Relaxed surfaces of SrNi2Sb2 (I4/mmm)

Miller indices refer to the conventional cell with roughly a = 4.4 Å, c = 10.8 Å. A slab's termination, or an adsorbate's site, needn't be the most stable one. Unless it was free, the lattice is the bulk crystal's, which may come from another functional.

A (114) slab (16 Ni, 16 Sb and 8 Sr atoms), relaxed in RPBE with the first 18 atoms held:
40
Lattice="9.0196 0 0 4.481 11.9644 0 0 0 23.7363" pbc="T T F"
Sb 2.402 0.911 10.691
Sb 9.152 6.893 10.691
Ni 8.991 1.7 10.826
Ni 7.856 4.691 10.826
Ni 6.722 7.682 10.826
Ni 5.587 10.673 10.826
Sb 5.426 5.48 10.961
Sb 12.176 11.462 10.961
Sr 2.212 4.261 11.868
Sr 8.962 10.243 11.868
Sb 8.017 3.041 12.775
Sb 5.748 9.023 12.775
Ni 6.722 0.839 12.91
Ni 5.587 3.83 12.91
Ni 4.452 6.821 12.91
Ni 12.337 9.812 12.91
Sb 4.291 1.628 13.045
Sb 11.041 7.61 13.045
Sr 0.273 0.108 8.008
Sb 10.348 10.782 8.507
Sb 3.523 4.742 8.559
Sb 8.532 3.284 8.786
Sb 6.349 9.205 8.812
Ni 1.976 2.834 9.194
Ni 10.159 5.171 9.226
Ni 8.837 8.873 9.207
Ni 7.906 11.187 9.171
Sr 5.524 2.116 9.763
Sr 3.277 8.062 9.761
Sr 1.169 0.423 13.973
Sr 7.897 6.441 13.976
Ni 2.336 5.63 14.529
Ni 10.034 9.332 14.511
Ni 9.197 11.669 14.542
Ni 3.268 3.316 14.565
Sb 4.824 5.298 14.924
Sb 11.661 11.219 14.951
Sb 9.845 3.722 15.229
Sb 7.65 9.761 15.177
Sr 6.42 2.431 15.729

A (114) slab with H added as an adsorbate (1 H, 16 Ni, 16 Sb and 8 Sr atoms), relaxed in RPBE with the first 21 atoms held:
41
Lattice="9.0196 0 0 4.481 11.9644 0 0 0 23.7363" pbc="T T F"
Sr 0.273 0.108 6.758
Sb 3.523 4.742 7.309
Sb 10.348 10.782 7.257
Sb 8.532 3.284 7.536
Sb 6.349 9.205 7.562
Ni 1.976 2.834 7.944
Ni 7.906 11.187 7.921
Ni 10.159 5.171 7.976
Ni 8.837 8.873 7.957
Sr 5.524 2.116 8.513
Sr 3.277 8.062 8.511
Sb 2.402 0.911 9.441
Sb 9.152 6.893 9.441
Ni 8.991 1.7 9.576
Ni 7.856 4.691 9.576
Ni 6.722 7.682 9.576
Ni 5.587 10.673 9.576
Sb 5.426 5.48 9.711
Sb 12.176 11.462 9.711
Sr 2.212 4.261 10.618
Sr 8.962 10.243 10.618
Sb 8.176 3.084 11.61
Sb 5.749 9.009 11.63
Ni 6.965 0.83 11.73
Sb 4.593 1.758 11.715
Ni 5.799 4.006 11.714
Ni 4.593 6.683 11.844
Ni 12.372 9.978 11.824
Sb 11.254 7.67 12.13
Sr 1.266 0.447 12.758
Sr 8.037 6.492 12.794
Ni 10.076 9.578 13.233
Ni 2.575 5.458 13.284
Ni 4.623 0.097 13.624
Ni 3.525 2.95 13.676
Sb 4.974 5.157 13.861
Sb 7.719 9.852 13.943
Sb 11.651 11.375 13.871
Sb 10.026 3.679 14.055
H 4.129 1.536 14.439
Sr 6.665 2.507 14.652

A (114) slab with H added as an adsorbate (1 H, 16 Ni, 16 Sb and 8 Sr atoms), relaxed in RPBE with the first 21 atoms held:
41
Lattice="9.0196 0 0 4.481 11.9644 0 0 0 23.7363" pbc="T T F"
Sr 0.273 0.108 6.758
Sb 3.523 4.742 7.309
Sb 10.348 10.782 7.257
Sb 8.532 3.284 7.536
Sb 6.349 9.205 7.562
Ni 1.976 2.834 7.944
Ni 7.906 11.187 7.921
Ni 10.159 5.171 7.976
Ni 8.837 8.873 7.957
Sr 5.524 2.116 8.513
Sr 3.277 8.062 8.511
Sb 2.402 0.911 9.441
Sb 9.152 6.893 9.441
Ni 8.991 1.7 9.576
Ni 7.856 4.691 9.576
Ni 6.722 7.682 9.576
Ni 5.587 10.673 9.576
Sb 5.426 5.48 9.711
Sb 12.176 11.462 9.711
Sr 2.212 4.261 10.618
Sr 8.962 10.243 10.618
Sb 8.081 3.068 11.595
Sb 5.767 9.024 11.622
Ni 6.958 0.729 11.84
Ni 5.689 4.055 11.815
Ni 4.663 6.685 11.813
Ni 12.407 10.023 11.792
Sb 4.548 1.727 11.878
Sb 11.355 7.717 11.911
Sr 1.271 0.502 12.728
Sr 8.07 6.522 12.813
Ni 3.436 3.389 13.345
Ni 2.515 5.682 13.331
Ni 9.384 11.668 13.264
Ni 10.087 9.245 13.463
Sb 4.973 5.343 13.944
Sb 10.006 3.773 13.992
Sb 7.726 9.922 13.981
Sb 11.766 11.183 13.955
H 9.83 7.913 14.143
Sr 6.597 2.465 14.574

A (114) slab with S added as an adsorbate (16 Ni, 1 S, 16 Sb and 8 Sr atoms), relaxed in RPBE with the first 21 atoms held:
41
Lattice="9.0196 0 0 4.481 11.9644 0 0 0 23.7363" pbc="T T F"
Sr 0.273 0.108 6.758
Sb 3.523 4.742 7.309
Sb 10.348 10.782 7.257
Sb 8.532 3.284 7.536
Sb 6.349 9.205 7.562
Ni 1.976 2.834 7.944
Ni 7.906 11.187 7.921
Ni 10.159 5.171 7.976
Ni 8.837 8.873 7.957
Sr 5.524 2.116 8.513
Sr 3.277 8.062 8.511
Sb 2.402 0.911 9.441
Sb 9.152 6.893 9.441
Ni 8.991 1.7 9.576
Ni 7.856 4.691 9.576
Ni 6.722 7.682 9.576
Ni 5.587 10.673 9.576
Sb 5.426 5.48 9.711
Sb 12.176 11.462 9.711
Sr 2.212 4.261 10.618
Sr 8.962 10.243 10.618
Ni 6.848 1.071 11.546
Ni 5.863 3.731 11.499
Sb 8.298 3.119 11.622
Sb 5.85 9.065 11.611
Ni 4.506 6.893 11.689
Ni 12.438 9.805 11.705
Sb 4.406 1.683 11.861
Sb 11.113 7.633 11.938
Sr 7.953 6.454 12.693
Sr 1.352 0.478 12.931
Ni 2.462 5.544 13.211
Ni 10.072 9.483 13.174
Sb 4.899 5.139 13.477
Sb 11.625 11.379 13.542
Ni 3.323 3.151 13.802
Ni 9.102 11.821 13.753
Sb 7.732 9.664 13.963
Sb 9.878 3.852 14.097
Sr 6.548 2.491 14.65
S 3.878 1.453 15.079

A (114) slab (16 Ni, 16 Sb and 8 Sr atoms), relaxed in RPBE with the first 21 atoms held:
40
Lattice="9.0196 0 0 4.481 11.9644 0 0 0 23.7363" pbc="T T F"
Sr 0.273 0.108 6.758
Sb 3.523 4.742 7.309
Sb 10.348 10.782 7.257
Sb 8.532 3.284 7.536
Sb 6.349 9.205 7.562
Ni 1.976 2.834 7.944
Ni 7.906 11.187 7.921
Ni 10.159 5.171 7.976
Ni 8.837 8.873 7.957
Sr 5.524 2.116 8.513
Sr 3.277 8.062 8.511
Sb 2.402 0.911 9.441
Sb 9.152 6.893 9.441
Ni 8.991 1.7 9.576
Ni 7.856 4.691 9.576
Ni 6.722 7.682 9.576
Ni 5.587 10.673 9.576
Sb 5.426 5.48 9.711
Sb 12.176 11.462 9.711
Sr 2.212 4.261 10.618
Sr 8.962 10.243 10.618
Sb 8.124 3.082 11.608
Sb 5.818 9.036 11.64
Ni 6.986 0.768 11.809
Ni 5.728 4.054 11.802
Ni 4.659 6.729 11.801
Ni 12.454 10.002 11.789
Sb 4.574 1.742 11.854
Sb 11.302 7.694 11.924
Sr 1.338 0.479 12.753
Sr 8.074 6.507 12.766
Ni 2.548 5.659 13.307
Ni 10.198 9.442 13.261
Ni 9.365 11.76 13.347
Ni 3.478 3.366 13.374
Sb 4.999 5.358 13.919
Sb 11.817 11.267 13.926
Sb 10.044 3.771 14.009
Sb 7.823 9.831 13.965
Sr 6.604 2.491 14.581
